Relaxed surfaces of PtSi2 (Pnnm)

Miller indices refer to the conventional cell with roughly a = 6.0 Å, b = 5.6 Å, c = 2.8 Å. A slab's termination, or an adsorbate's site, needn't be the most stable one. Unless it was free, the lattice is the bulk crystal's, which may come from another functional.

A (110) slab (6 Pt and 12 Si atoms), relaxed in RPBE:
18
Lattice="2.8555 0 0 0 8.3286 0 0 0 26.3472" pbc="T T F"
Si 0 6.877 7.776
Si 1.428 2.647 8.382
Pt 1.428 0.326 9.042
Pt 0 4.572 9.042
Si 1.428 6.361 10.008
Si 0 1.069 10.935
Si 0 3.413 11.246
Si 1.428 6.471 12.357
Pt 0 0 13.174
Pt 1.428 4.164 13.174
Si 1.428 1.858 13.99
Si 0 4.916 15.101
Si 0 7.259 15.412
Si 1.428 1.968 16.339
Pt 0 3.757 17.305
Pt 1.428 8.002 17.305
Si 1.428 5.682 17.965
Si 0 1.452 18.571

A (110) slab with CO added as an adsorbate (1 C, 1 O, 18 Pt and 36 Si atoms), relaxed in RPBE with the first 30 atoms held:
56
Lattice="8.5665 0 0 -2.8555 8.3286 0 0 0 26.3472" pbc="T T F"
Si 0 6.877 6.526
Si 2.856 6.877 6.526
Si 5.711 6.877 6.526
Si 1.428 2.647 7.132
Si 4.283 2.647 7.132
Si 7.139 2.647 7.132
Pt 1.428 0.326 7.792
Pt 4.283 0.326 7.792
Pt 7.139 0.326 7.792
Pt 0 4.572 7.792
Pt 2.856 4.572 7.792
Pt 5.711 4.572 7.792
Si -1.428 6.361 8.758
Si 1.428 6.361 8.758
Si 4.283 6.361 8.758
Si 0 1.069 9.685
Si 2.856 1.069 9.685
Si 5.711 1.069 9.685
Si 0 3.413 9.996
Si 2.856 3.413 9.996
Si 5.711 3.413 9.996
Si -1.428 6.471 11.107
Si 1.428 6.471 11.107
Si 4.283 6.471 11.107
Pt 0 0 11.924
Pt 2.856 0 11.924
Pt 5.711 0 11.924
Pt -1.428 4.164 11.924
Pt 1.428 4.164 11.924
Pt 4.283 4.164 11.924
Si 1.419 1.856 12.733
Si 4.291 1.852 12.74
Si 7.138 1.853 12.742
Si 2.851 4.906 13.836
Si 5.712 4.924 13.849
Si -0.002 4.924 13.853
Si 0.007 7.275 14.187
Si 2.839 7.261 14.156
Si 5.719 7.269 14.17
Si 1.399 1.999 15.078
Si 4.308 2.003 15.089
Si 7.148 2.019 15.093
Pt 2.849 3.756 15.998
Pt 4.269 7.991 16.036
Pt -0.005 3.804 16.073
Pt 5.728 3.804 16.065
Pt -1.433 8.032 16.091
Pt 1.441 8.023 16.088
Si -1.424 5.718 16.779
Si 1.485 5.703 16.9
Si 4.234 5.694 16.86
Si -0.035 1.454 17.318
Si 2.857 1.466 17.269
Si 5.755 1.478 17.318
C 2.863 5.865 18.391
O 2.894 5.881 19.579

A (110) slab with CO added as an adsorbate (1 C, 1 O, 18 Pt and 36 Si atoms), relaxed in RPBE with the first 30 atoms held:
56
Lattice="8.5665 0 0 -2.8555 8.3286 0 0 0 26.3472" pbc="T T F"
Si 0 6.877 6.526
Si 2.856 6.877 6.526
Si 5.711 6.877 6.526
Si 1.428 2.647 7.132
Si 4.283 2.647 7.132
Si 7.139 2.647 7.132
Pt 1.428 0.326 7.792
Pt 4.283 0.326 7.792
Pt 7.139 0.326 7.792
Pt 0 4.572 7.792
Pt 2.856 4.572 7.792
Pt 5.711 4.572 7.792
Si -1.428 6.361 8.758
Si 1.428 6.361 8.758
Si 4.283 6.361 8.758
Si 0 1.069 9.685
Si 2.856 1.069 9.685
Si 5.711 1.069 9.685
Si 0 3.413 9.996
Si 2.856 3.413 9.996
Si 5.711 3.413 9.996
Si -1.428 6.471 11.107
Si 1.428 6.471 11.107
Si 4.283 6.471 11.107
Pt 0 0 11.924
Pt 2.856 0 11.924
Pt 5.711 0 11.924
Pt -1.428 4.164 11.924
Pt 1.428 4.164 11.924
Pt 4.283 4.164 11.924
Si 1.427 1.855 12.736
Si 4.288 1.856 12.749
Si 7.135 1.857 12.742
Si 0.004 4.912 13.848
Si 2.856 4.914 13.848
Si 5.704 4.923 13.85
Si 0.058 7.266 14.168
Si 2.816 7.27 14.18
Si 5.694 7.274 14.166
Si 1.427 1.974 15.082
Si 4.279 1.981 15.105
Si 7.158 1.996 15.088
Pt 2.87 3.748 16.03
Pt -0.012 3.763 16.036
Pt -1.413 7.972 16.004
Pt 5.713 3.795 16.07
Pt 4.268 8.023 16.055
Pt 1.43 8.069 16.13
Si -1.364 5.693 16.728
Si 4.21 5.698 16.717
Si 1.443 5.696 16.902
Si 0.069 1.448 17.32
Si 2.748 1.47 17.348
Si 5.758 1.489 17.322
C 1.525 5.682 18.767
O 1.545 5.781 19.924
